Relaxed surfaces of TiRe2Ta (R-3m)

Miller indices refer to the conventional cell with roughly a = 4.4 Å, c = 21.7 Å. A slab's termination, or an adsorbate's site, needn't be the most stable one. Unless it was free, the lattice is the bulk crystal's, which may come from another functional.

A (11-20) slab (20 Re, 10 Ta and 10 Ti atoms), relaxed in PBEsol:
40
Lattice="7.665 0 0 -2.5611 7.2342 0 0 0 23.7614" pbc="T T F"
Re 0 0 7.521
Ti 2.575 0.91 7.51
Re 5.109 1.83 7.533
Ta 0.019 2.714 7.478
Ta 5.085 4.52 7.478
Re -0.005 5.404 7.533
Ti 2.529 6.325 7.51
Re 2.552 3.617 7.553
Re 3.832 0 9.676
Ta 6.367 0.896 9.665
Re 1.287 1.821 9.667
Ti 3.814 2.707 9.678
Re -1.281 3.617 9.658
Ti 1.29 4.527 9.678
Re 3.817 5.413 9.667
Ta -1.263 6.338 9.665
Re 0 0 11.881
Ti 2.579 0.91 11.881
Re 5.099 1.807 11.881
Ta 0.02 2.719 11.881
Re 2.552 3.617 11.881
Ta 5.084 4.515 11.881
Re 0.005 5.427 11.881
Ti 2.525 6.324 11.881
Re 3.832 0 14.085
Ta 6.367 0.896 14.096
Re 1.287 1.821 14.094
Ti 3.814 2.707 14.083
Re -1.281 3.617 14.103
Ti 1.29 4.527 14.083
Re 3.817 5.413 14.094
Ta -1.263 6.338 14.096
Re 0 0 16.24
Re 5.109 1.83 16.228
Re 2.552 3.617 16.209
Re -0.005 5.404 16.228
Ti 2.575 0.91 16.251
Ta 0.019 2.714 16.283
Ta 5.085 4.52 16.283
Ti 2.529 6.325 16.251

A (01-18) slab (20 Re, 10 Ta and 10 Ti atoms), relaxed in PBEsol:
40
Lattice="4.4307 0 0 0 12.5263 0 0 0 23.7954" pbc="T T F"
Ta 0 1.553 7.483
Ta 0 4.703 7.528
Ti 0 10.922 7.498
Re 2.215 12.505 7.535
Re 2.215 3.147 7.552
Re 2.215 6.256 7.572
Ti 0 7.802 7.556
Re 2.215 9.327 7.557
Ta 2.215 1.566 9.698
Re 0 3.125 9.686
Ti 2.215 4.69 9.713
Re 0 6.231 9.698
Ti 2.215 7.783 9.689
Re 0 9.358 9.685
Ta 2.215 10.92 9.662
Re 0 12.512 9.671
Ti 0 1.553 11.91
Re 2.215 3.106 11.898
Ti 0 4.659 11.885
Re 2.215 6.227 11.9
Ta 0 7.79 11.888
Re 2.215 9.369 11.898
Ta 0 10.949 11.907
Re 2.215 12.512 11.896
Ti 2.215 1.523 14.082
Re 0 3.088 14.11
Ta 2.215 4.646 14.098
Re 0 6.227 14.125
Ta 2.215 7.818 14.134
Re 0 9.381 14.11
Ti 2.215 10.956 14.106
Re 0 12.508 14.097
Re 2.215 3.065 16.243
Re 2.215 9.411 16.238
Ti 0 10.937 16.239
Re 2.215 12.483 16.223
Ta 0 1.509 16.267
Ta 0 4.66 16.312
Re 2.215 6.234 16.261
Ti 0 7.817 16.297

A (0001) slab (16 Re, 8 Ta and 8 Ti atoms), relaxed in PBEsol:
32
Lattice="4.4307 0 0 0 7.6742 0 0 0 29.3511" pbc="T T F"
Re 0 0.049 7.775
Ti 2.215 1.314 8.423
Ti 0 5.07 8.418
Re 2.215 6.428 9.205
Re 0 2.52 9.252
Ta 2.215 3.858 10.058
Ta 0 7.663 10.22
Re 0 5.104 11.028
Re 2.215 1.289 11.073
Ta 0 2.571 11.992
Ta 2.215 6.382 12.005
Re 0 0 12.909
Re 2.215 3.838 12.856
Ti 2.215 1.283 13.811
Ti 0 5.113 13.803
Re 0 2.571 14.672
Re 2.215 6.383 14.679
Ti 2.215 3.84 15.548
Ti 0 7.67 15.54
Re 2.215 1.279 16.442
Re 0 5.115 16.495
Ta 0 2.572 17.346
Ta 2.215 6.383 17.359
Re 2.215 3.849 18.323
Re 0 7.665 18.278
Ta 2.215 1.29 19.131
Ta 0 5.096 19.293
Re 0 2.525 20.146
Re 2.215 6.433 20.099
Ti 2.215 3.883 20.933
Ti 0 7.64 20.928
Re 2.215 1.23 21.576

A (10-11) slab (24 Re, 12 Ta and 12 Ti atoms), relaxed in PBEsol:
48
Lattice="7.665 0 0 2.5611 8.4832 0 0 0 26.2351" pbc="T T F"
Re 2.617 8.462 7.683
Ti 5.215 0.737 8.034
Ti 6.301 5.043 8.086
Re 2.601 1.47 8.53
Re 3.914 5.819 8.536
Ta 7.672 2.289 8.902
Ta 8.969 6.574 8.905
Re 5.11 3.086 9.309
Re 6.411 7.32 9.339
Ta 2.577 3.842 9.737
Ta 3.871 8.09 9.853
Re 7.642 4.634 10.24
Re 6.372 0.391 10.295
Ti 3.854 1.162 10.754
Ti 5.121 5.386 10.779
Re 1.272 1.941 11.223
Re 2.543 6.162 11.23
Ti 6.369 2.707 11.715
Ti 7.649 6.942 11.72
Re 3.841 3.469 12.15
Re 5.137 7.703 12.197
Ta 8.922 4.252 12.633
Ta 7.638 0.002 12.666
Re 5.113 0.77 13.118
Re 6.394 5.012 13.118
Ta 2.588 1.539 13.569
Ta 3.866 5.772 13.603
Re 7.65 2.321 14.038
Re 8.946 6.555 14.085
Ti 5.138 3.082 14.515
Ti 6.418 7.317 14.52
Re 2.579 3.862 15.005
Re 3.851 8.083 15.012
Ti 6.372 0.379 15.481
Ti 7.666 4.638 15.456
Re 3.854 1.15 15.94
Re 5.145 5.39 15.995
Ta 1.251 1.934 16.382
Ta 2.545 6.182 16.498
Re 6.377 2.704 16.896
Re 7.677 6.938 16.926
Ta 3.818 3.451 17.33
Ta 5.115 7.735 17.333
Re 7.625 0.071 17.705
Re 8.874 4.205 17.699
Ti 6.486 4.981 18.149
Ti 5.011 0.804 18.201
Re 2.506 1.562 18.552

A (01-15) slab (32 Re, 16 Ta and 16 Ti atoms), relaxed in PBEsol:
64
Lattice="8.8614 0 0 2.2153 9.6492 0 0 0 26.3932" pbc="T T F"
Re 8.871 7.783 7.821
Ti 2.337 6.515 7.964
Ti 6.534 6.524 7.965
Re 4.429 4.984 8.344
Re 8.874 5.136 8.32
Ta 2.189 3.543 8.59
Ta 6.674 3.558 8.595
Re 4.426 2.046 8.943
Re 8.869 2.068 8.947
Ta 2.207 0.463 9.213
Ta 6.653 0.521 9.208
Re 2.178 8.592 9.557
Re 6.683 8.607 9.552
Ti 4.429 7.11 9.946
Ti 8.865 7.048 10.074
Re 2.232 5.557 10.358
Re 6.631 5.563 10.35
Ti 4.429 4.062 10.71
Ti 8.864 4.059 10.729
Re 2.213 2.521 11.033
Re 6.647 2.538 11.036
Ta 4.431 1.023 11.386
Ta 8.861 1.016 11.396
Re 4.426 9.142 11.705
Re 8.865 9.151 11.743
Ta 2.219 7.595 12.118
Ta 6.642 7.598 12.107
Re 4.429 6.081 12.48
Re 8.863 6.066 12.517
Ti 2.22 4.54 12.842
Ti 6.643 4.538 12.842
Re 4.429 3.032 13.198
Re 8.863 3.027 13.196
Ti 2.211 1.52 13.551
Ti 6.649 1.521 13.551
Re 2.217 9.628 13.914
Re 6.644 9.643 13.876
Ta 4.427 8.114 14.275
Ta 8.866 8.111 14.286
Re 2.22 6.566 14.688
Re 6.643 6.557 14.65
Ta 4.431 5.043 14.997
Ta 8.861 5.036 15.008
Re 2.217 3.539 15.36
Re 6.645 3.521 15.357
Ti 4.428 2.001 15.664
Ti 8.863 1.997 15.683
Re 2.198 0.503 16.035
Re 6.661 0.497 16.043
Ti 6.643 8.661 16.32
Ti 2.217 8.599 16.447
Re 4.468 7.117 16.836
Re 8.824 7.102 16.841
Ta 6.639 5.539 17.185
Ta 2.224 5.597 17.18
Re 4.424 3.992 17.446
Re 8.866 4.014 17.45
Ta 2.242 2.516 17.803
Ta 6.618 2.502 17.799
Re 8.863 1.075 18.049
Re 4.418 0.923 18.073
Ti 4.309 9.194 18.429
Ti 8.974 9.185 18.428
Re 6.636 7.926 18.573

A (11-23) slab (40 Re, 20 Ta and 20 Ti atoms), relaxed in PBEsol:
80
Lattice="7.6742 0 0 -2.5581 15.115 0 0 0 25.4902" pbc="T T F"
Re 4.676 4.82 7.831
Ti 0.01 3.931 7.855
Ti -1.201 11.367 7.876
Re 2.638 3.128 8.148
Re 1.264 10.513 8.17
Ta 5.129 2.209 8.287
Ta 3.798 9.675 8.311
Re 0.017 1.425 8.537
Re -1.324 8.898 8.568
Ta 2.527 0.452 8.747
Ta 1.26 7.952 8.796
Re 3.835 7.063 9.018
Re 2.499 14.758 9.053
Ti 6.386 6.279 9.346
Ti 5.092 13.871 9.299
Re 0.019 12.964 9.51
Re 1.288 5.41 9.575
Ti 2.568 12.146 9.784
Ti 3.827 4.567 10.022
Re 6.386 3.722 10.09
Re 5.12 11.251 10.053
Ta 1.279 2.853 10.386
Ta 0.02 10.375 10.391
Re 3.832 1.941 10.618
Re 2.578 9.483 10.618
Ta 6.4 1.074 10.871
Ta 5.119 8.622 10.911
Re 1.293 0.203 11.109
Re 0.025 7.759 11.164
Ti 1.277 14.445 11.371
Ti 2.554 6.891 11.458
Re 3.852 13.611 11.639
Re 5.131 6.077 11.737
Ti -1.274 12.766 11.908
Ti 0.001 5.225 11.975
Re 1.293 11.898 12.192
Re 2.541 4.343 12.282
Ta 5.123 3.49 12.498
Ta 3.838 11.048 12.45
Re 0 2.598 12.745
Re -1.279 10.155 12.745
Ta 2.551 1.705 12.992
Ta 1.279 9.262 13.04
Re 5.133 0.853 13.208
Re 3.823 8.412 13.298
Ti 5.115 15.085 13.515
Ti 6.39 7.545 13.582
Re -0.015 14.233 13.753
Re 1.264 6.699 13.851
Ti 2.562 13.419 14.032
Ti 3.839 5.865 14.119
Re 5.092 12.551 14.326
Re 6.382 4.992 14.381
Ta 1.274 4.121 14.619
Ta -0.003 11.688 14.579
Re 3.842 3.254 14.872
Re 2.538 10.827 14.872
Ta 6.395 2.342 15.104
Ta 5.096 9.936 15.099
Re 1.289 1.473 15.4
Re -0.004 9.059 15.437
Ti 3.848 0.628 15.468
Ti 2.548 8.164 15.706
Re 3.829 14.9 15.915
Re 5.097 7.346 15.98
Ti -1.27 14.032 16.144
Ti 0.024 6.439 16.191
Re 2.617 5.552 16.437
Re 1.281 13.247 16.473
Ta 5.147 4.743 16.743
Ta 3.856 12.358 16.694
Re -1.234 11.412 16.923
Re -0.017 3.77 16.954
Ta 2.546 2.986 17.203
Ta 1.318 10.635 17.179
Re 5.036 2.067 17.342
Re 3.852 9.798 17.32
Ti -0.01 1.264 17.635
Ti -1.357 8.943 17.615
Re 2.998 0.375 17.659

A (12-38) slab (32 Re, 16 Ta and 16 Ti atoms), relaxed in PBEsol:
64
Lattice="8.8534 0 0 4.4187 10.8513 0 0 0 23.8748" pbc="T T F"
Ta 2.184 0.814 7.563
Ti 6.662 0.766 7.599
Re 2.24 3.567 7.632
Ti 6.589 6.211 7.584
Ta 11.077 6.227 7.582
Re 6.604 8.997 7.649
Re 6.559 3.487 7.716
Re 11.082 8.932 7.685
Re 4.425 1.806 8.706
Re 8.833 1.793 8.716
Ta 8.821 4.503 8.71
Re 4.403 7.235 8.732
Re 8.845 7.213 8.696
Ta 8.854 9.948 8.726
Ti 4.419 4.53 8.792
Ti 4.396 9.935 8.765
Re 2.202 0.019 10.004
Re 6.626 0.002 10.028
Ta 2.224 2.724 10.035
Ti 6.6 2.7 10.034
Re 6.607 5.427 10.015
Re 11.066 5.447 10.017
Ta 6.609 8.13 10.024
Ti 11.063 8.147 10.034
Ti 4.431 0.907 11.305
Ta 8.82 0.899 11.279
Re 4.407 3.614 11.299
Re 8.839 3.622 11.267
Ti 4.393 6.324 11.29
Ta 8.853 6.337 11.294
Re 4.403 9.039 11.288
Re 8.837 9.049 11.274
Re 2.201 1.801 12.587
Re 6.62 1.791 12.601
Ti 2.212 4.515 12.585
Ta 6.605 4.503 12.581
Re 6.618 7.218 12.608
Re 11.051 7.225 12.576
Ta 6.637 9.941 12.595
Ti 11.027 9.933 12.57
Ti 4.395 2.693 13.84
Ta 4.38 8.116 13.84
Ti 8.858 8.14 13.84
Re 8.832 10.838 13.847
Ta 8.849 2.71 13.85
Re 4.392 5.392 13.857
Re 8.85 5.413 13.86
Re 13.255 10.821 13.871
Ti 2.208 0.905 15.109
Ta 6.604 0.892 15.148
Re 2.201 3.605 15.143
Ti 11.038 6.31 15.082
Re 6.613 3.626 15.178
Ta 6.637 6.337 15.165
Re 6.625 9.047 15.159
Re 11.033 9.034 15.168
Re 8.854 1.843 16.226
Re 4.376 1.908 16.19
Re 4.365 7.273 16.243
Re 8.899 7.353 16.159
Ta 4.38 4.613 16.292
Ti 8.868 4.629 16.291
Ta 4.42 10.026 16.312
Ti 8.796 10.073 16.276

A (1 0 -1 16) slab (32 Re, 16 Ta and 16 Ti atoms), relaxed in PBEsol:
64
Lattice="4.4307 0 0 0 21.7026 0 0 0 23.891" pbc="T T F"
Ti 0 0.823 7.549
Re 0 3.597 7.649
Ti 0 6.245 7.604
Ta 0 11.62 7.637
Ta 0 17.033 7.581
Re 0 19.802 7.617
Re 0 14.337 7.696
Re 0 8.955 7.76
Re 2.215 1.827 8.685
Ti 2.215 4.561 8.737
Re 2.215 7.293 8.732
Re 2.215 18.027 8.707
Ta 2.215 20.793 8.685
Ti 2.215 9.957 8.837
Re 2.215 12.62 8.76
Ta 2.215 15.323 8.776
Re 0 0.017 9.981
Ta 0 2.735 9.995
Re 0 5.46 10.01
Re 0 16.275 10.044
Ta 0 18.976 10.032
Ti 0 8.162 10.062
Re 0 10.869 10.069
Ti 0 13.555 10.082
Ta 2.215 0.899 11.276
Re 2.215 3.629 11.274
Ta 2.215 6.354 11.284
Re 2.215 9.064 11.323
Ti 2.215 11.773 11.324
Re 2.215 14.471 11.305
Ti 2.215 17.172 11.31
Re 2.215 19.888 11.259
Re 0 1.79 12.568
Ta 0 4.501 12.607
Re 0 7.226 12.617
Ta 0 9.955 12.615
Re 0 12.669 12.632
Ti 0 15.385 12.581
Re 0 18.086 12.586
Ti 0 20.784 12.567
Ti 2.215 2.693 13.829
Re 2.215 16.282 13.847
Ti 2.215 19.002 13.808
Re 2.215 21.688 13.822
Re 2.215 5.394 13.881
Ta 2.215 8.12 13.896
Re 2.215 10.837 13.909
Ta 2.215 13.581 13.859
Ti 0 0.898 15.054
Ta 0 17.234 15.115
Re 0 19.937 15.131
Re 0 3.562 15.159
Ti 0 6.293 15.154
Re 0 9.027 15.206
Ta 0 11.764 15.206
Re 0 14.53 15.184
Re 2.215 1.899 16.13
Re 2.215 7.257 16.242
Re 2.215 18.22 16.195
Ti 2.215 4.609 16.287
Ti 2.215 10.032 16.342
Re 2.215 12.756 16.274
Ta 2.215 15.524 16.31
Ta 2.215 20.937 16.254

A (10-10) slab (32 Re, 16 Ta and 16 Ti atoms), relaxed in PBEsol:
64
Lattice="4.4307 0 0 0 21.6766 0 0 0 23.8532" pbc="T T F"
Re 0 0.058 7.607
Ti 0 2.859 7.587
Ta 0 8.27 7.59
Ta 0 13.621 7.558
Re 0 16.31 7.64
Ti 0 19.039 7.556
Re 0 5.526 7.67
Re 0 10.922 7.7
Re 2.215 1.84 8.698
Re 2.215 7.242 8.709
Re 2.215 12.624 8.703
Ta 2.215 15.356 8.717
Re 2.215 18.06 8.695
Ta 2.215 20.762 8.69
Ti 2.215 4.522 8.757
Ti 2.215 9.943 8.778
Ta 0 0.93 9.987
Re 0 3.611 10.015
Ta 0 6.311 10.046
Re 0 9.034 10.033
Ti 0 11.705 10.046
Re 0 14.42 9.998
Ti 0 17.162 10.001
Re 0 19.833 9.978
Ti 2.215 18.935 11.245
Re 2.215 21.668 11.236
Ti 2.215 2.731 11.275
Re 2.215 5.411 11.292
Ta 2.215 8.151 11.318
Re 2.215 10.834 11.302
Ta 2.215 13.515 11.285
Re 2.215 16.254 11.255
Ta 0 20.751 12.535
Re 0 1.815 12.561
Ti 0 4.495 12.578
Re 0 7.234 12.617
Ti 0 9.967 12.608
Re 0 12.648 12.598
Ta 0 15.387 12.569
Re 0 18.068 12.552
Ta 2.215 0.914 13.808
Re 2.215 3.615 13.838
Ti 2.215 17.197 13.808
Re 2.215 19.868 13.82
Ta 2.215 6.296 13.866
Re 2.215 9.069 13.875
Ti 2.215 11.74 13.853
Re 2.215 14.482 13.855
Ti 0 2.704 15.096
Ta 0 13.546 15.136
Re 0 16.278 15.15
Ti 0 18.959 15.076
Re 0 21.66 15.144
Re 0 5.385 15.155
Ta 0 8.14 15.164
Re 0 10.842 15.158
Re 2.215 1.7 16.183
Re 2.215 7.167 16.246
Re 2.215 12.592 16.213
Re 2.215 17.98 16.153
Ti 2.215 4.367 16.266
Ti 2.215 9.863 16.297
Ta 2.215 15.282 16.295
Ta 2.215 20.632 16.263

A (02-21) slab (48 Re, 24 Ta and 24 Ti atoms), relaxed in PBEsol:
96
Lattice="8.8614 0 0 -2.2153 14.5076 0 0 0 26.3665" pbc="T T F"
Re 0.002 10.721 7.917
Ta 0.001 13.526 7.852
Ta 4.43 13.519 7.885
Re 2.214 1.718 8.137
Re 6.647 1.685 8.137
Ti 2.222 4.413 8.278
Ti 6.641 4.404 8.283
Re 2.162 7.156 8.57
Re 6.699 7.151 8.565
Ti 2.402 9.883 8.665
Ti 6.46 9.882 8.666
Re 2.195 12.518 8.935
Re 6.666 12.517 8.935
Ta -0.002 0.693 9.132
Ta 4.431 0.695 9.127
Re -0.003 3.369 9.347
Re 4.433 3.379 9.342
Re 0.002 8.848 9.525
Ta 0 6.017 9.581
Ta 4.431 6.048 9.552
Re 4.43 8.741 9.811
Ti 4.432 11.448 10.088
Ti 0.001 11.483 10.186
Re 4.43 14.15 10.336
Re 0 14.167 10.342
Ti 2.217 2.369 10.566
Ti 6.644 2.358 10.569
Re 2.221 5.025 10.765
Re 6.64 5.022 10.765
Ta 2.211 7.784 11.01
Ta 6.651 7.782 11.004
Re 2.23 10.447 11.246
Re 6.632 10.446 11.245
Ta 2.215 13.141 11.554
Ta 6.647 13.136 11.556
Re -0.001 1.343 11.762
Re 4.431 1.346 11.759
Ti 0 4.007 11.979
Ti 4.431 4.014 11.975
Re 0.003 6.749 12.174
Re 4.428 6.738 12.182
Ti 0 9.467 12.441
Ti 4.432 9.469 12.468
Re -0.003 12.131 12.744
Re 4.433 12.125 12.711
Ta 2.215 0.373 12.987
Ta 6.647 0.366 12.981
Re 2.216 3.039 13.183
Re 6.646 3.031 13.183
Ta 2.214 5.704 13.386
Ta 6.647 5.697 13.379
Re 6.649 8.446 13.623
Re 2.213 8.452 13.656
Ti 2.215 11.108 13.898
Ti 6.646 11.11 13.926
Re 2.218 13.84 14.184
Re 6.643 13.829 14.193
Ti 0 2.063 14.387
Ti 4.431 2.056 14.391
Re 0.001 4.727 14.605
Re 4.43 4.723 14.607
Ta -0.001 7.441 14.81
Ta 4.431 7.436 14.813
Re 0.014 10.131 15.121
Re 4.416 10.13 15.12
Ta -0.005 12.795 15.363
Ta 4.435 12.793 15.357
Re 2.221 1.047 15.602
Re 6.64 1.045 15.602
Ti 2.217 3.712 15.797
Ti 6.645 3.701 15.8
Re 2.216 6.428 16.031
Re 6.646 6.41 16.025
Ti 6.646 9.095 16.18
Ti 2.214 9.129 16.278
Re 2.216 11.836 16.555
Ta 4.431 0.022 16.815
Ta 0 0.053 16.786
Re 6.644 11.73 16.841
Re 0.003 2.701 17.02
Re 4.428 2.691 17.024
Ta 0.002 5.377 17.235
Ta 4.43 5.375 17.24
Re -0.02 8.06 17.431
Re 4.451 8.06 17.431
Ti 0.186 10.695 17.701
Ti 4.244 10.694 17.701
Re -0.053 13.426 17.801
Re 4.484 13.421 17.797
Ti 2.22 1.666 18.083
Ti 6.639 1.657 18.088
Re 2.215 4.385 18.229
Re 6.648 4.352 18.23
Re 6.644 9.856 18.45
Ta 2.216 7.059 18.482
Ta 6.645 7.051 18.515

A (11-26) slab (24 Re, 12 Ta and 12 Ti atoms), relaxed in PBEsol:
48
Lattice="7.6742 0 0 2.5581 8.4758 0 0 0 26.2168" pbc="T T F"
Re 5.562 5.251 7.792
Ta 1.203 1.929 8.018
Ti 2.64 6.149 8.036
Re 6.463 2.825 8.495
Re 7.687 6.706 8.538
Ta 3.878 3.483 8.907
Ti 5.153 7.62 8.912
Re 1.287 4.238 9.293
Re 2.554 8.456 9.279
Ta 5.119 0.723 9.682
Ti 6.408 4.995 10.011
Re 2.535 1.533 10.186
Re 3.833 5.766 10.254
Ta 7.665 2.316 10.776
Ti 8.951 6.518 10.758
Re 5.087 3.049 11.211
Re 6.39 7.329 11.226
Ti 2.555 3.852 11.709
Ta 3.832 8.063 11.689
Re 6.384 0.368 12.128
Re 7.695 4.598 12.218
Ta 3.833 1.151 12.628
Ti 5.109 5.367 12.654
Re 1.282 1.909 13.114
Re 2.555 6.147 13.102
Ti 6.402 2.689 13.563
Ta 7.678 6.905 13.589
Re 3.816 3.459 13.999
Re 5.127 7.688 14.088
Ti 1.282 4.205 14.508
Ta 2.563 8.47 14.528
Re 5.121 0.728 14.991
Re 6.425 5.007 15.005
Ta 3.846 5.741 15.441
Ti 2.561 1.538 15.458
Re 7.679 2.291 15.962
Re 8.976 6.524 16.03
Ti 5.103 3.061 16.205
Ta 6.392 7.333 16.535
Re 2.55 3.818 16.924
Re 3.841 8.077 16.938
Ti 6.358 0.436 17.305
Ta 7.633 4.574 17.309
Re 3.824 1.35 17.679
Re 5.048 5.231 17.722
Ti 1.198 1.908 18.181
Ta 2.634 6.127 18.199
Re 5.95 2.805 18.425
